Relaxed surfaces of Ba3MgTa2O9 (P-3m1)

Miller indices refer to the conventional cell with roughly a = 5.8 Å, c = 7.1 Å. A slab's termination, or an adsorbate's site, needn't be the most stable one. Unless it was free, the lattice is the bulk crystal's, which may come from another functional.

A (01-11) slab (6 Ba, 2 Mg, 18 O and 4 Ta atoms), relaxed in r2SCAN with the first 15 atoms held:
30
Lattice="5.7806 0 0 -2.8903 8.6896 0 0 0 22.058" pbc="T T F"
Ta 0 2.95 8.749
O 1.445 1.442 8.791
O 4.335 1.442 8.791
O -1.4 4.274 8.805
O 1.4 4.274 8.805
Mg 2.89 5.787 8.791
O -1.4 7.3 8.778
O 1.4 7.3 8.778
Ta 0 8.623 8.833
O 2.89 0.007 10.759
O 0 2.884 10.837
Ba 2.89 2.884 10.837
Ba 0 5.798 10.825
Ba 2.89 8.66 10.849
O 2.89 5.761 10.915
O 2.906 5.769 6.685
O 2.891 0.015 6.825
O 0 2.904 6.835
Ba 2.889 3.041 6.847
Ba -0.013 5.84 6.855
Ba 2.888 8.492 6.851
Ta 0 2.837 12.749
O 1.373 1.533 12.823
O 4.405 1.537 12.82
Ta 2.89 5.838 12.761
O -1.509 7.131 12.847
O 1.501 7.124 12.848
Mg -0.003 8.672 12.808
O -1.429 4.317 12.868
O 1.437 4.312 12.862

A (01-11) slab with CO added as an adsorbate (6 Ba, 1 C, 2 Mg, 19 O and 4 Ta atoms), relaxed in r2SCAN with the first 6 atoms held:
32
Lattice="5.7806 0 0 -2.8903 8.6896 0 0 0 22.058" pbc="T T F"
O 2.906 5.769 6.688
O 2.891 0.015 6.827
O 0 2.904 6.838
Ba 2.889 3.041 6.849
Ba -0.013 5.84 6.857
Ba 2.888 8.492 6.853
Ta 0.002 2.931 8.734
O 1.43 1.454 8.804
O 4.349 1.455 8.8
O -1.399 4.262 8.823
O 1.397 4.264 8.817
Mg 2.89 5.771 8.757
O -1.397 7.299 8.798
O 1.405 7.3 8.797
Ta 0 8.645 8.809
O 2.893 0.04 10.784
O 0.002 2.902 10.884
O 2.893 5.737 10.894
Ba 0.002 5.832 10.928
Ba 2.893 2.847 10.957
Ba 2.892 8.659 10.985
Ta 2.894 5.816 12.748
Ta 0.001 2.833 12.826
Mg 0.004 8.658 12.832
O 1.381 1.529 12.904
O 4.412 1.528 12.902
O 1.453 4.329 12.914
O 4.335 4.328 12.922
O -1.509 7.127 12.869
O 1.511 7.125 12.875
C 0.11 3.099 15.198
O 0.196 3.277 16.303

A (01-11) slab with CO added as an adsorbate (6 Ba, 1 C, 2 Mg, 19 O and 4 Ta atoms), relaxed in r2SCAN with the first 6 atoms held:
32
Lattice="5.7806 0 0 -2.8903 8.6896 0 0 0 22.058" pbc="T T F"
O 2.906 5.769 6.688
O 2.891 0.015 6.827
O 0 2.904 6.838
Ba 2.889 3.041 6.849
Ba -0.013 5.84 6.857
Ba 2.888 8.492 6.853
Ta 0.001 2.929 8.721
O 1.427 1.455 8.804
O 4.348 1.458 8.801
O -1.397 4.258 8.824
O 1.394 4.26 8.816
Mg 2.889 5.769 8.78
O -1.398 7.299 8.8
O 1.404 7.301 8.8
Ta -0.001 8.645 8.814
O 2.891 0.042 10.785
O 0.002 2.896 10.883
O 2.888 5.721 10.922
Ba -0.002 5.848 10.947
Ba 2.891 2.87 10.964
Ba 2.89 8.647 10.992
Mg 2.891 0.018 12.84
Ta 0 2.846 12.777
Ta 2.89 5.842 12.807
O 1.378 1.539 12.899
O 4.409 1.537 12.891
O -1.422 4.319 12.931
O 1.424 4.317 12.929
O -1.51 7.143 12.885
O 1.506 7.142 12.89
C 2.895 5.349 15.178
O 2.904 4.962 16.234

A (01-11) slab with CO added as an adsorbate (6 Ba, 1 C, 2 Mg, 19 O and 4 Ta atoms), relaxed in r2SCAN with the first 9 atoms held:
32
Lattice="5.7806 0 0 -2.8903 8.6896 0 0 0 22.058" pbc="T T F"
O 1.373 1.533 6.733
O 4.405 1.537 6.735
O -1.429 4.317 6.688
O 1.437 4.312 6.693
O -1.509 7.131 6.709
O 1.501 7.124 6.708
Mg -0.003 8.672 6.747
Ta 0 2.837 6.807
Ta 2.89 5.838 6.795
Ba 2.889 2.84 8.637
Ba -0.001 5.825 8.644
Ba 2.894 8.667 8.614
O -0.003 2.917 8.703
O 2.892 5.749 8.66
O 2.895 0 8.808
O 4.357 1.457 10.742
Mg 2.887 5.757 10.728
O 1.418 1.448 10.764
O -1.412 4.262 10.808
O 1.39 4.254 10.778
O -1.392 7.282 10.835
O 1.422 7.284 10.845
Ta 0.013 8.611 10.778
Ta -0.008 2.935 10.883
O 2.908 0.139 12.732
O -0.007 2.837 12.778
Ba 2.864 2.872 12.78
O 2.861 5.718 12.776
Ba -2.844 8.626 12.783
Ba -0.011 5.827 12.856
C 2.831 5.696 14.138
O -2.155 6.539 14.646

A (01-11) slab with CO added as an adsorbate (6 Ba, 1 C, 2 Mg, 19 O and 4 Ta atoms), relaxed in r2SCAN with the first 9 atoms held:
32
Lattice="5.7806 0 0 -2.8903 8.6896 0 0 0 22.058" pbc="T T F"
O 1.373 1.533 6.733
O 4.405 1.537 6.735
O -1.429 4.317 6.688
O 1.437 4.312 6.693
O -1.509 7.131 6.709
O 1.501 7.124 6.708
Mg -0.003 8.672 6.747
Ta 0 2.837 6.807
Ta 2.89 5.838 6.795
Ba 2.895 2.842 8.634
Ba -0.002 5.826 8.643
Ba 2.885 8.665 8.614
O 0.003 2.923 8.702
O 2.89 5.748 8.659
O -0.009 8.687 8.804
O 1.421 1.457 10.722
Mg 2.893 5.758 10.726
O 4.356 1.453 10.752
O -1.397 4.252 10.789
O 1.402 4.271 10.816
O 1.403 7.291 10.829
Ta -0.01 8.621 10.774
Ta 0.014 2.93 10.882
O -1.408 7.279 10.856
O 2.874 0.148 12.727
O 0.011 2.808 12.774
Ba 2.93 2.882 12.784
O 2.874 5.709 12.783
Ba 0.012 5.842 12.832
Ba 2.847 8.622 12.791
C 2.942 5.703 14.145
O 2.186 6.574 14.665

A (01-11) slab with CO added as an adsorbate (6 Ba, 1 C, 2 Mg, 19 O and 4 Ta atoms), relaxed in r2SCAN with the first 6 atoms held:
32
Lattice="5.7806 0 0 -2.8903 8.6896 0 0 0 22.058" pbc="T T F"
O 2.906 5.769 6.688
O 2.891 0.015 6.827
O 0 2.904 6.838
Ba 2.889 3.041 6.849
Ba -0.013 5.84 6.857
Ba 2.888 8.492 6.853
Ta 0 2.933 8.734
O 1.432 1.456 8.805
O 4.35 1.455 8.803
O -1.399 4.262 8.821
O 1.399 4.264 8.817
Mg 2.889 5.77 8.755
O -1.403 7.3 8.799
O 1.402 7.3 8.796
Ta 0 8.645 8.811
O 2.892 0.042 10.783
O 0.001 2.901 10.885
O 2.89 5.737 10.892
Ba 0 5.83 10.934
Ba 2.89 2.848 10.957
Ba 2.89 8.655 10.976
Ta 2.891 5.818 12.746
Ta 0 2.819 12.826
Mg 0 8.657 12.833
O 1.378 1.527 12.901
O 4.404 1.526 12.903
O 1.453 4.331 12.913
O 4.329 4.331 12.914
O -1.507 7.128 12.869
O 1.509 7.127 12.869
C 0.014 3.383 15.136
O 0.026 3.836 16.165

A (01-11) slab with CO added as an adsorbate (6 Ba, 1 C, 2 Mg, 19 O and 4 Ta atoms), relaxed in r2SCAN with the first 6 atoms held:
32
Lattice="5.7806 0 0 -2.8903 8.6896 0 0 0 22.058" pbc="T T F"
O 2.906 5.769 6.688
O 2.891 0.015 6.827
O 0 2.904 6.838
Ba 2.889 3.041 6.849
Ba -0.013 5.84 6.857
Ba 2.888 8.492 6.853
Ta 0 2.929 8.722
O 1.43 1.457 8.806
O 4.351 1.456 8.804
O -1.396 4.259 8.823
O 1.396 4.259 8.819
Mg 2.89 5.767 8.781
O -1.402 7.301 8.801
O 1.402 7.3 8.799
Ta 0 8.644 8.816
O 2.891 0.039 10.786
O 0 2.89 10.882
O 2.891 5.723 10.925
Ba 2.89 2.87 10.966
Ba 0 5.847 10.952
Ba 2.891 8.646 10.985
Mg 2.889 0.019 12.843
Ta -0.001 2.841 12.776
Ta 2.891 5.846 12.81
O 1.376 1.535 12.898
O 4.404 1.535 12.898
O -1.422 4.315 12.925
O 1.421 4.314 12.922
O -1.506 7.141 12.891
O 1.506 7.139 12.89
C 2.885 5.206 15.147
O 2.881 4.697 16.15

A (01-11) slab (6 Ba, 2 Mg, 18 O and 4 Ta atoms), relaxed in r2SCAN with the first 6 atoms held:
30
Lattice="5.7806 0 0 -2.8903 8.6896 0 0 0 22.058" pbc="T T F"
O 2.906 5.769 6.688
O 2.891 0.015 6.827
O 0 2.904 6.838
Ba 2.889 3.041 6.849
Ba -0.013 5.84 6.857
Ba 2.888 8.492 6.853
Ta 0 2.93 8.723
O 1.43 1.458 8.808
O 4.352 1.457 8.805
O -1.397 4.259 8.821
O 1.397 4.261 8.817
Mg 2.889 5.768 8.762
O -1.402 7.3 8.799
O 1.402 7.299 8.796
Ta 0 8.643 8.816
O 2.892 0.038 10.785
O 0.001 2.905 10.89
O 2.891 5.726 10.906
Ba 0 5.846 10.949
Ba 2.891 2.843 10.97
Ba 2.891 8.651 11.001
Ta 0 2.848 12.785
Ta 2.891 5.811 12.762
Mg 0.001 8.674 12.849
O 1.374 1.543 12.892
O 4.408 1.543 12.892
O -1.438 4.325 12.926
O 1.44 4.325 12.925
O -1.511 7.126 12.869
O 1.512 7.125 12.869

A (01-11) slab with H2O added as an adsorbate (6 Ba, 2 H, 2 Mg, 19 O and 4 Ta atoms), relaxed in r2SCAN with the first 9 atoms held:
33
Lattice="5.7806 0 0 -2.8903 8.6896 0 0 0 22.058" pbc="T T F"
O 1.373 1.533 6.733
O 4.405 1.537 6.735
O -1.429 4.317 6.688
O 1.437 4.312 6.693
O -1.509 7.131 6.709
O 1.501 7.124 6.708
Mg -0.003 8.672 6.747
Ta 0 2.837 6.807
Ta 2.89 5.838 6.795
Ba 2.893 2.846 8.624
Ba -0.003 5.824 8.641
Ba 2.884 8.658 8.612
O 0 2.921 8.702
O 2.883 5.75 8.662
O 0.015 8.678 8.802
O 1.426 1.471 10.688
O 4.359 1.443 10.762
O -1.407 4.237 10.758
O 1.392 4.275 10.826
Mg 2.912 5.752 10.79
O -1.413 7.278 10.814
Ta -0.024 8.615 10.771
Ta 0.004 2.928 10.872
O 1.401 7.28 10.901
O 2.781 0.183 12.704
Ba 2.899 2.863 12.701
O 0.002 2.811 12.773
Ba 0.041 5.853 12.807
Ba 2.838 8.62 12.804
O 3.129 5.565 12.894
H 2.696 5.977 13.684
O 1.704 6.952 14.602
H 1.783 6.931 15.557

A (01-11) slab with H2O added as an adsorbate (6 Ba, 2 H, 2 Mg, 19 O and 4 Ta atoms), relaxed in r2SCAN with the first 6 atoms held:
33
Lattice="5.7806 0 0 -2.8903 8.6896 0 0 0 22.058" pbc="T T F"
O 2.906 5.769 6.688
O 2.891 0.015 6.827
O 0 2.904 6.838
Ba 2.889 3.041 6.849
Ba -0.013 5.84 6.857
Ba 2.888 8.492 6.853
Ta 0.001 2.93 8.735
O 1.424 1.451 8.808
O 4.348 1.457 8.804
O -1.399 4.259 8.822
O 1.397 4.259 8.815
Mg 2.89 5.768 8.753
O -1.398 7.297 8.793
O 1.405 7.299 8.791
Ta -0.001 8.642 8.812
O 2.893 0.039 10.779
O -0.001 2.914 10.907
O 2.887 5.744 10.874
Ba 0.001 5.815 10.937
Ba 2.892 2.853 10.961
Ba 2.889 8.643 10.963
Ta 2.892 5.82 12.729
Ta -0.003 2.774 12.845
Mg -0.001 8.637 12.827
O 1.38 1.513 12.893
O 4.396 1.518 12.893
O 1.479 4.341 12.92
O 4.31 4.347 12.923
O -1.508 7.136 12.856
O 1.504 7.134 12.862
H 0.803 4.046 14.806
H -0.725 4.08 14.834
O 0.028 3.478 14.986

A (01-11) slab with H2O added as an adsorbate (6 Ba, 2 H, 2 Mg, 19 O and 4 Ta atoms), relaxed in r2SCAN with the first 9 atoms held:
33
Lattice="5.7806 0 0 -2.8903 8.6896 0 0 0 22.058" pbc="T T F"
O 1.373 1.533 6.733
O 4.405 1.537 6.735
O -1.429 4.317 6.688
O 1.437 4.312 6.693
O -1.509 7.131 6.709
O 1.501 7.124 6.708
Mg -0.003 8.672 6.747
Ta 0 2.837 6.807
Ta 2.89 5.838 6.795
Ba 2.887 2.897 8.645
Ba -0.002 5.803 8.649
Ba 2.889 8.658 8.593
O 0.015 2.881 8.705
O 2.888 5.758 8.654
O 2.862 0.052 8.795
O -1.401 4.274 10.698
O 1.388 7.307 10.742
Ta 0.014 8.658 10.696
O 4.356 1.44 10.773
O 1.375 4.26 10.77
Mg 2.883 5.789 10.832
O -1.385 7.329 10.806
O 1.462 1.446 10.911
Ta -0.032 2.937 10.907
Ba -0.008 5.806 12.687
O -0.119 3.002 12.772
O 0.202 8.549 12.825
Ba 2.934 8.517 12.841
Ba 2.825 3.145 12.89
O 2.893 5.788 12.887
H 2.653 0.368 13.597
O 1.808 1.183 14.542
H 2.016 0.989 15.458

A (01-11) slab with H2O added as an adsorbate (6 Ba, 2 H, 2 Mg, 19 O and 4 Ta atoms), relaxed in r2SCAN with the first 6 atoms held:
33
Lattice="5.7806 0 0 -2.8903 8.6896 0 0 0 22.058" pbc="T T F"
O 2.906 5.769 6.688
O 2.891 0.015 6.827
O 0 2.904 6.838
Ba 2.889 3.041 6.849
Ba -0.013 5.84 6.857
Ba 2.888 8.492 6.853
Ta 0 2.93 8.721
O 1.427 1.454 8.8
O 4.349 1.458 8.795
O -1.398 4.26 8.824
O 1.394 4.261 8.821
Mg 2.892 5.766 8.784
O -1.399 7.298 8.806
O 1.405 7.3 8.804
Ta -0.001 8.645 8.816
O 2.894 0.049 10.782
O -0.004 2.883 10.873
Ba 2.888 2.885 10.972
O 2.893 5.708 10.956
Ba 0.015 5.842 10.957
Ba 2.891 8.652 10.972
Mg 2.897 0.036 12.839
Ta -0.008 2.834 12.766
Ta 2.914 5.89 12.84
O 1.372 1.525 12.894
O 4.394 1.528 12.894
O -1.412 4.305 12.939
O 1.51 7.149 12.88
O -1.489 7.158 12.883
O 1.391 4.295 12.951
H 2.059 4.564 14.684
H 3.565 4.622 15.01
O 2.768 5.176 14.996

A (01-11) slab with H2O added as an adsorbate (6 Ba, 2 H, 2 Mg, 19 O and 4 Ta atoms), relaxed in r2SCAN with the first 9 atoms held:
33
Lattice="5.7806 0 0 -2.8903 8.6896 0 0 0 22.058" pbc="T T F"
O 1.373 1.533 6.733
O 4.405 1.537 6.735
O -1.429 4.317 6.688
O 1.437 4.312 6.693
O -1.509 7.131 6.709
O 1.501 7.124 6.708
Mg -0.003 8.672 6.747
Ta 0 2.837 6.807
Ta 2.89 5.838 6.795
Ba 2.892 2.886 8.631
Ba 2.885 8.662 8.598
O 0.003 2.895 8.694
Ba -0.002 5.799 8.663
O 2.88 5.767 8.662
O 0.029 8.688 8.802
O 1.441 1.467 10.715
O -1.391 4.229 10.696
Ta -0.027 8.67 10.709
O 4.345 1.441 10.784
O 1.389 4.259 10.766
Mg 2.915 5.764 10.824
O -1.402 7.33 10.785
Ta 0 2.906 10.891
O 1.354 7.328 10.931
O 2.69 0.285 12.808
O -0.005 2.911 12.776
Ba 2.893 3.117 12.753
O 3.08 5.704 12.845
Ba -0.012 5.763 12.792
Ba 2.86 8.344 12.9
H 0.17 8.491 13.622
O 0.874 7.561 14.61
H 0.707 7.735 15.538

A (01-11) slab with H2O added as an adsorbate (6 Ba, 2 H, 2 Mg, 19 O and 4 Ta atoms), relaxed in r2SCAN with the first 9 atoms held:
33
Lattice="5.7806 0 0 -2.8903 8.6896 0 0 0 22.058" pbc="T T F"
O 1.373 1.533 6.733
O 4.405 1.537 6.735
O -1.429 4.317 6.688
O 1.437 4.312 6.693
O -1.509 7.131 6.709
O 1.501 7.124 6.708
Mg -0.003 8.672 6.747
Ta 0 2.837 6.807
Ta 2.89 5.838 6.795
Ba 2.896 2.895 8.645
Ba 2.887 8.657 8.593
O -0.014 2.879 8.705
Ba -0.001 5.803 8.65
O 2.892 5.758 8.654
O 2.915 0.05 8.796
O 1.397 4.273 10.702
O -1.383 7.303 10.742
Ta -0.016 8.657 10.696
O 1.417 1.434 10.775
O -1.382 4.255 10.764
Mg 2.895 5.788 10.834
O 1.385 7.327 10.808
O 4.311 1.445 10.916
Ta 0.033 2.936 10.907
Ba -0.01 5.806 12.69
O 0.114 3.005 12.77
O -0.203 8.547 12.83
Ba 2.85 8.514 12.84
Ba 2.948 3.141 12.888
O 2.913 5.786 12.885
H 3.133 0.369 13.6
O 3.982 1.178 14.535
H 3.776 1 15.456

A (01-11) slab with H2O added as an adsorbate (6 Ba, 2 H, 2 Mg, 19 O and 4 Ta atoms), relaxed in r2SCAN with the first 9 atoms held:
33
Lattice="5.7806 0 0 -2.8903 8.6896 0 0 0 22.058" pbc="T T F"
O 1.373 1.533 6.733
O 4.405 1.537 6.735
O -1.429 4.317 6.688
O 1.437 4.312 6.693
O -1.509 7.131 6.709
O 1.501 7.124 6.708
Mg -0.003 8.672 6.747
Ta 0 2.837 6.807
Ta 2.89 5.838 6.795
Ba 2.893 2.848 8.622
Ba 0 5.825 8.636
Ba 2.884 8.659 8.616
O 0 2.925 8.701
O 2.883 5.751 8.661
O 0.017 8.679 8.802
O 1.428 1.477 10.682
O 4.362 1.444 10.757
O -1.405 4.239 10.762
O 1.397 4.277 10.826
Mg 2.914 5.754 10.787
O -1.418 7.283 10.81
Ta -0.023 8.618 10.77
Ta 0.004 2.93 10.871
O 1.399 7.282 10.903
O 2.779 0.19 12.701
Ba 2.898 2.867 12.697
O 0.005 2.809 12.771
Ba 0.046 5.857 12.804
Ba 2.842 8.619 12.801
O 3.134 5.582 12.903
H 2.713 5.972 13.706
O 1.699 6.953 14.606
H 1.665 7.012 15.562
